Relaxed structures from a DFT study of H2 adsorbed on chlorinated rutile TiO2(110), with 2.6 terminal Cl and 2.6 bridging Cl per nm²

They can include metastable forms and reference structures, such as a clean host or a free molecule. Learned potentials proposed many of the starting structures, and made any amorphous part.

A slab (Cl6H14O75Ti36), relaxed in r2SCAN+rVV10 with the first 54 atoms held:
131
Lattice="10.9719 0 0 3.3121 10.4601 0 0 0 28" pbc="T T F"
H 0.694 0.504 5
H 3.074 2.247 5
H 5.455 3.991 5
H 7.835 5.734 5
H 10.216 7.477 5
H 12.597 9.221 5
H 6.2 1.511 5.433
O 2.484 1.582 5.391
O 4.865 3.325 5.391
H 8.581 3.255 5.433
H 10.962 4.998 5.433
O 7.245 5.068 5.391
H 2.371 6.741 5.433
O 9.626 6.812 5.391
H 4.751 8.485 5.433
O 12.007 8.555 5.391
H 7.132 10.228 5.433
O 3.415 10.299 5.391
O 6.676 0.872 6.001
O 9.057 2.615 6.001
O 11.438 4.358 6.001
O 2.846 6.102 6.001
O 5.227 7.845 6.001
O 7.608 9.588 6.001
Ti 0 0 7.27
Ti 5.486 0 7.27
O 9.032 0.152 7.27
O 4.321 1.591 7.27
Ti 2.381 1.743 7.27
Ti 7.867 1.743 7.27
O 11.413 1.895 7.27
O 6.701 3.335 7.27
Ti 4.761 3.487 7.27
Ti 10.247 3.487 7.27
O 2.821 3.639 7.27
O 9.082 5.078 7.27
Ti 1.656 5.23 7.27
Ti 7.142 5.23 7.27
O 5.202 5.382 7.27
O 11.463 6.821 7.27
Ti 4.037 6.973 7.27
Ti 9.523 6.973 7.27
O 7.583 7.125 7.27
O 2.871 8.565 7.27
Ti 6.417 8.717 7.27
Ti 11.903 8.717 7.27
O 9.963 8.869 7.27
O 5.252 10.308 7.27
O 6.676 0.872 8.538
O 9.057 2.615 8.538
O 11.438 4.358 8.538
O 2.846 6.102 8.538
O 5.227 7.845 8.538
O 7.608 9.588 8.538
O 0.032 0.002 9.267
O 2.417 1.745 9.3
O 4.763 3.457 9.296
O 7.163 5.218 9.277
O 9.547 6.97 9.288
O 11.908 8.702 9.276
Ti 5.909 4.309 10.446
Ti 13.11 9.573 10.361
O 8.63 0.709 10.528
Ti 1.296 0.928 10.492
O 10.999 2.452 10.538
Ti 9.071 2.622 10.55
O 7.138 2.751 10.546
O 2.418 4.204 10.545
O 9.504 4.489 10.543
O 4.801 5.947 10.528
Ti 8.358 6.119 10.483
O 11.895 6.248 10.535
O 7.18 7.687 10.533
O 3.298 7.993 10.53
O 9.567 9.437 10.545
Ti 7.61 9.591 10.53
O 5.689 9.732 10.541
Ti 6.699 0.847 10.572
O 4.766 1.009 10.574
Ti 11.464 4.346 10.597
Ti 2.86 6.095 10.558
Ti 10.67 7.778 10.611
Ti 3.603 2.622 10.734
Ti 5.235 7.833 10.652
O 2.384 1.722 11.845
O 4.803 3.501 11.838
O 7.166 5.217 11.777
O 9.531 6.96 11.814
O 11.928 8.723 11.809
O 3.306 10.442 11.772
O 11.463 4.365 12.503
O 2.857 6.103 12.502
O 5.229 7.841 12.544
O 7.614 9.567 12.508
O 6.719 0.871 12.582
O 9.064 2.588 12.568
Ti 7.163 5.227 13.547
Ti 3.33 10.453 13.537
Ti 11.896 8.727 13.613
Ti 7.891 1.758 13.694
O 11.41 1.862 13.82
O 9.08 5.075 13.839
O 5.262 5.396 13.803
Ti 3.942 6.899 13.817
O 7.579 7.084 13.835
Ti 6.478 8.735 13.817
O 9.996 8.86 13.847
O 5.22 10.276 13.817
O 9.063 0.139 13.879
O 4.345 1.6 13.878
O 6.751 3.344 13.853
O 2.856 3.6 13.87
Ti 10.398 3.579 13.86
O 11.474 6.86 13.874
O 2.872 8.586 13.866
Ti 8.688 10.404 13.882
Ti 2.375 1.726 14.045
Ti 4.784 3.512 14.036
Ti 1.697 5.231 13.964
Ti 9.541 6.959 14.056
O 11.475 4.368 15.034
O 2.869 6.103 15.024
O 7.587 9.563 14.998
Cl 9.117 2.643 15.648
Cl 6.681 0.779 15.66
Cl 5.242 7.827 15.667
H 12.355 8.465 15.952
H 11.728 8.874 16.024
Cl 2.25 1.601 16.247
Cl 4.888 3.683 16.24
Cl 9.463 6.956 16.269

A slab (Cl6H14O75Ti36), relaxed in r2SCAN+rVV10 with the first 54 atoms held:
131
Lattice="10.9719 0 0 3.3121 10.4601 0 0 0 28" pbc="T T F"
H 0.694 0.504 5
H 3.074 2.247 5
H 5.455 3.991 5
H 7.835 5.734 5
H 10.216 7.477 5
H 12.597 9.221 5
H 6.2 1.511 5.433
O 2.484 1.582 5.391
O 4.865 3.325 5.391
H 8.581 3.255 5.433
H 10.962 4.998 5.433
O 7.245 5.068 5.391
H 2.371 6.741 5.433
O 9.626 6.812 5.391
H 4.751 8.485 5.433
O 12.007 8.555 5.391
H 7.132 10.228 5.433
O 3.415 10.299 5.391
O 6.676 0.872 6.001
O 9.057 2.615 6.001
O 11.438 4.358 6.001
O 2.846 6.102 6.001
O 5.227 7.845 6.001
O 7.608 9.588 6.001
Ti 0 0 7.27
Ti 5.486 0 7.27
O 9.032 0.152 7.27
O 4.321 1.591 7.27
Ti 2.381 1.743 7.27
Ti 7.867 1.743 7.27
O 11.413 1.895 7.27
O 6.701 3.335 7.27
Ti 4.761 3.487 7.27
Ti 10.247 3.487 7.27
O 2.821 3.639 7.27
O 9.082 5.078 7.27
Ti 1.656 5.23 7.27
Ti 7.142 5.23 7.27
O 5.202 5.382 7.27
O 11.463 6.821 7.27
Ti 4.037 6.973 7.27
Ti 9.523 6.973 7.27
O 7.583 7.125 7.27
O 2.871 8.565 7.27
Ti 6.417 8.717 7.27
Ti 11.903 8.717 7.27
O 9.963 8.869 7.27
O 5.252 10.308 7.27
O 6.676 0.872 8.538
O 9.057 2.615 8.538
O 11.438 4.358 8.538
O 2.846 6.102 8.538
O 5.227 7.845 8.538
O 7.608 9.588 8.538
O 0.034 0.006 9.264
O 2.417 1.745 9.3
O 4.768 3.461 9.3
O 7.163 5.219 9.286
O 9.536 6.963 9.289
O 11.907 8.701 9.269
Ti 13.114 9.577 10.351
O 8.63 0.709 10.525
Ti 1.298 0.93 10.497
O 10.999 2.452 10.54
O 7.138 2.751 10.547
O 2.418 4.205 10.546
Ti 5.916 4.315 10.458
O 9.503 4.488 10.546
O 4.801 5.948 10.531
Ti 8.346 6.109 10.515
O 11.894 6.248 10.53
O 7.179 7.687 10.538
O 3.298 7.994 10.524
O 9.566 9.437 10.541
Ti 7.609 9.591 10.53
O 5.687 9.732 10.54
Ti 6.698 0.849 10.572
O 4.766 1.01 10.571
Ti 9.071 2.621 10.551
Ti 11.463 4.346 10.595
Ti 2.859 6.097 10.56
Ti 10.661 7.772 10.579
Ti 3.604 2.625 10.724
Ti 5.234 7.833 10.654
O 2.385 1.722 11.841
O 4.799 3.5 11.842
O 7.165 5.217 11.801
O 9.539 6.963 11.815
O 11.932 8.725 11.785
O 14.274 10.437 11.772
O 11.459 4.369 12.5
O 2.858 6.111 12.501
O 5.224 7.84 12.546
O 7.61 9.571 12.504
O 6.718 0.875 12.578
O 9.06 2.59 12.57
Ti 3.327 10.453 13.54
Ti 7.162 5.232 13.598
Ti 11.894 8.736 13.568
Ti 7.885 1.762 13.696
O 11.403 1.861 13.809
O 9.091 5.086 13.843
O 5.258 5.394 13.813
Ti 3.936 6.905 13.827
O 7.59 7.096 13.834
Ti 6.48 8.735 13.812
O 9.998 8.87 13.819
O 5.215 10.274 13.809
O 9.056 0.134 13.883
O 4.335 1.597 13.868
O 6.741 3.339 13.859
O 2.843 3.597 13.854
Ti 10.393 3.587 13.858
O 11.489 6.874 13.869
O 2.856 8.586 13.884
Ti 8.684 10.411 13.881
Ti 2.363 1.723 14.038
Ti 4.769 3.508 14.01
Ti 1.696 5.233 13.959
Ti 9.558 6.978 14.035
O 11.475 4.37 15.031
O 2.876 6.086 15.024
O 7.586 9.566 14.995
Cl 9.125 2.632 15.647
Cl 6.683 0.772 15.655
Cl 5.237 7.841 15.667
H 6.877 5.028 15.899
H 7.498 5.458 15.883
Cl 2.225 1.589 16.239
Cl 4.82 3.635 16.231
Cl 9.544 7.026 16.256

A slab (Cl6H14O75Ti36), relaxed in r2SCAN+rVV10 with the first 54 atoms held:
131
Lattice="10.9719 0 0 3.3121 10.4601 0 0 0 28" pbc="T T F"
H 0.694 0.504 5
H 3.074 2.247 5
H 5.455 3.991 5
H 7.835 5.734 5
H 10.216 7.477 5
H 12.597 9.221 5
H 6.2 1.511 5.433
O 2.484 1.582 5.391
O 4.865 3.325 5.391
H 8.581 3.255 5.433
H 10.962 4.998 5.433
O 7.245 5.068 5.391
H 2.371 6.741 5.433
O 9.626 6.812 5.391
H 4.751 8.485 5.433
O 12.007 8.555 5.391
H 7.132 10.228 5.433
O 3.415 10.299 5.391
O 6.676 0.872 6.001
O 9.057 2.615 6.001
O 11.438 4.358 6.001
O 2.846 6.102 6.001
O 5.227 7.845 6.001
O 7.608 9.588 6.001
Ti 0 0 7.27
Ti 5.486 0 7.27
O 9.032 0.152 7.27
O 4.321 1.591 7.27
Ti 2.381 1.743 7.27
Ti 7.867 1.743 7.27
O 11.413 1.895 7.27
O 6.701 3.335 7.27
Ti 4.761 3.487 7.27
Ti 10.247 3.487 7.27
O 2.821 3.639 7.27
O 9.082 5.078 7.27
Ti 1.656 5.23 7.27
Ti 7.142 5.23 7.27
O 5.202 5.382 7.27
O 11.463 6.821 7.27
Ti 4.037 6.973 7.27
Ti 9.523 6.973 7.27
O 7.583 7.125 7.27
O 2.871 8.565 7.27
Ti 6.417 8.717 7.27
Ti 11.903 8.717 7.27
O 9.963 8.869 7.27
O 5.252 10.308 7.27
O 6.676 0.872 8.538
O 9.057 2.615 8.538
O 11.438 4.358 8.538
O 2.846 6.102 8.538
O 5.227 7.845 8.538
O 7.608 9.588 8.538
O 0.035 0.006 9.27
O 2.411 1.742 9.306
O 4.762 3.457 9.295
O 7.162 5.218 9.278
O 9.542 6.967 9.282
O 11.913 8.707 9.273
Ti 5.91 4.31 10.444
Ti 13.119 9.581 10.363
O 8.629 0.71 10.53
Ti 1.293 0.928 10.51
O 10.999 2.453 10.543
O 7.138 2.752 10.546
O 2.417 4.204 10.547
O 9.503 4.488 10.542
O 4.801 5.948 10.53
Ti 8.357 6.12 10.493
O 11.894 6.247 10.53
O 7.179 7.688 10.534
O 3.298 7.994 10.529
O 9.565 9.437 10.542
Ti 7.609 9.592 10.53
O 5.687 9.732 10.543
Ti 6.698 0.848 10.57
O 4.765 1.01 10.572
Ti 9.07 2.623 10.551
Ti 11.463 4.346 10.595
Ti 2.859 6.095 10.557
Ti 10.666 7.774 10.587
Ti 3.602 2.622 10.729
Ti 5.233 7.835 10.653
O 4.802 3.502 11.835
O 7.168 5.218 11.778
O 9.536 6.96 11.806
O 11.926 8.719 11.789
O 14.276 10.44 11.793
O 2.386 1.723 11.852
O 11.46 4.368 12.504
O 2.852 6.106 12.5
O 5.226 7.846 12.546
O 7.609 9.568 12.508
O 6.713 0.874 12.578
O 9.066 2.588 12.571
Ti 7.165 5.229 13.55
Ti 11.885 8.728 13.572
Ti 3.324 10.447 13.575
Ti 7.885 1.758 13.691
O 11.409 1.862 13.837
O 6.753 3.347 13.846
O 9.083 5.08 13.849
O 5.266 5.402 13.794
Ti 3.937 6.901 13.816
O 7.583 7.088 13.845
Ti 6.479 8.736 13.817
O 9.99 8.86 13.837
O 5.217 10.276 13.833
O 9.041 0.129 13.873
O 4.349 1.605 13.873
O 2.857 3.604 13.864
Ti 10.398 3.582 13.86
O 11.478 6.869 13.889
O 2.848 8.574 13.871
Ti 8.686 10.409 13.884
Ti 2.377 1.731 14.045
Ti 4.783 3.518 14.027
Ti 1.696 5.234 13.965
Ti 9.543 6.967 14.076
O 11.475 4.368 15.035
O 2.881 6.088 15.023
O 7.585 9.567 14.999
Cl 6.685 0.771 15.658
Cl 9.11 2.647 15.652
Cl 5.244 7.819 15.672
H 10.6 0.203 15.968
H 3.412 10.078 15.982
Cl 4.912 3.7 16.232
Cl 2.311 1.644 16.25
Cl 9.493 6.985 16.284

A slab (Cl6H14O75Ti36), relaxed in r2SCAN+rVV10 with the first 54 atoms held:
131
Lattice="10.9719 0 0 3.3121 10.4601 0 0 0 28" pbc="T T F"
H 0.694 0.504 5
H 3.074 2.247 5
H 5.455 3.991 5
H 7.835 5.734 5
H 10.216 7.477 5
H 12.597 9.221 5
H 6.2 1.511 5.433
O 2.484 1.582 5.391
O 4.865 3.325 5.391
H 8.581 3.255 5.433
H 10.962 4.998 5.433
O 7.245 5.068 5.391
H 2.371 6.741 5.433
O 9.626 6.812 5.391
H 4.751 8.485 5.433
O 12.007 8.555 5.391
H 7.132 10.228 5.433
O 3.415 10.299 5.391
O 6.676 0.872 6.001
O 9.057 2.615 6.001
O 11.438 4.358 6.001
O 2.846 6.102 6.001
O 5.227 7.845 6.001
O 7.608 9.588 6.001
Ti 0 0 7.27
Ti 5.486 0 7.27
O 9.032 0.152 7.27
O 4.321 1.591 7.27
Ti 2.381 1.743 7.27
Ti 7.867 1.743 7.27
O 11.413 1.895 7.27
O 6.701 3.335 7.27
Ti 4.761 3.487 7.27
Ti 10.247 3.487 7.27
O 2.821 3.639 7.27
O 9.082 5.078 7.27
Ti 1.656 5.23 7.27
Ti 7.142 5.23 7.27
O 5.202 5.382 7.27
O 11.463 6.821 7.27
Ti 4.037 6.973 7.27
Ti 9.523 6.973 7.27
O 7.583 7.125 7.27
O 2.871 8.565 7.27
Ti 6.417 8.717 7.27
Ti 11.903 8.717 7.27
O 9.963 8.869 7.27
O 5.252 10.308 7.27
O 6.676 0.872 8.538
O 9.057 2.615 8.538
O 11.438 4.358 8.538
O 2.846 6.102 8.538
O 5.227 7.845 8.538
O 7.608 9.588 8.538
O 0.035 0.006 9.271
O 2.41 1.742 9.306
O 4.762 3.457 9.295
O 7.162 5.218 9.278
O 9.541 6.967 9.281
O 11.914 8.707 9.273
Ti 5.91 4.311 10.443
Ti 13.118 9.581 10.364
O 8.629 0.709 10.53
Ti 1.292 0.927 10.51
O 10.999 2.453 10.544
O 7.138 2.752 10.545
O 2.417 4.204 10.547
O 9.503 4.488 10.542
O 4.801 5.948 10.53
Ti 8.357 6.12 10.494
O 11.894 6.248 10.529
O 7.179 7.687 10.535
O 3.298 7.994 10.529
O 9.566 9.437 10.541
Ti 7.609 9.593 10.532
O 5.687 9.732 10.544
Ti 6.698 0.847 10.571
O 4.764 1.009 10.572
Ti 9.069 2.624 10.551
Ti 11.463 4.345 10.597
Ti 2.858 6.097 10.559
Ti 10.666 7.774 10.585
Ti 3.603 2.623 10.727
Ti 5.234 7.834 10.654
O 4.803 3.501 11.834
O 7.167 5.218 11.778
O 9.536 6.96 11.804
O 11.926 8.719 11.788
O 14.275 10.439 11.795
O 2.387 1.724 11.853
O 11.459 4.368 12.504
O 2.852 6.107 12.501
O 5.224 7.846 12.547
O 7.609 9.569 12.508
O 6.714 0.874 12.578
O 9.065 2.587 12.57
Ti 7.165 5.231 13.55
Ti 11.883 8.726 13.57
Ti 3.323 10.449 13.579
Ti 7.886 1.758 13.693
O 11.41 1.863 13.831
O 6.751 3.348 13.846
O 9.082 5.082 13.846
O 5.264 5.4 13.793
Ti 3.937 6.902 13.82
O 7.583 7.088 13.841
Ti 6.473 8.741 13.819
O 9.988 8.86 13.836
O 5.219 10.277 13.829
O 9.04 0.128 13.875
O 4.348 1.605 13.871
O 2.856 3.604 13.86
Ti 10.397 3.58 13.862
O 11.477 6.869 13.888
O 2.845 8.574 13.877
Ti 8.687 10.406 13.883
Ti 2.381 1.736 14.028
Ti 4.787 3.519 14.027
Ti 1.693 5.237 13.964
Ti 9.539 6.966 14.075
O 11.476 4.367 15.035
O 2.879 6.087 15.024
O 7.585 9.567 14.999
Cl 9.105 2.655 15.648
Cl 6.682 0.775 15.657
Cl 5.248 7.814 15.667
H 13.953 10.129 15.921
H 0.199 0.196 16.006
Cl 2.302 1.641 16.244
Cl 4.905 3.697 16.232
Cl 9.492 6.984 16.283
